Relaxed crystal structures

LiBr (P63mc), relaxed in r2SCAN:
{"group": "P6_3mc", "cell": {"a": 4.157, "c": 6.688}, "sites": [["Li", "2b", "1/3", "2/3", 0], ["Br", "2b", "1/3", "2/3", 0.3794]]}

NaBr (P63/mmc), relaxed in r2SCAN:
{"group": "P6_3/mmc", "cell": {"a": 5.001, "c": 5.922}, "sites": [["Na", "2c", "1/3", "2/3", 0.25], ["Br", "2d", "1/3", "2/3", 0.75]]}

NaCl (F-43m), relaxed in r2SCAN:
{"group": "F-43m", "cell": {"a": 6.175}, "sites": [["Na", "4a", 0, 0, 0], ["Cl", "4c", 0.25, 0.25, 0.25]]}

NaF (F-43m), relaxed in r2SCAN:
{"group": "F-43m", "cell": {"a": 5.063}, "sites": [["Na", "4a", 0, 0, 0], ["F", "4c", 0.25, 0.25, 0.25]]}
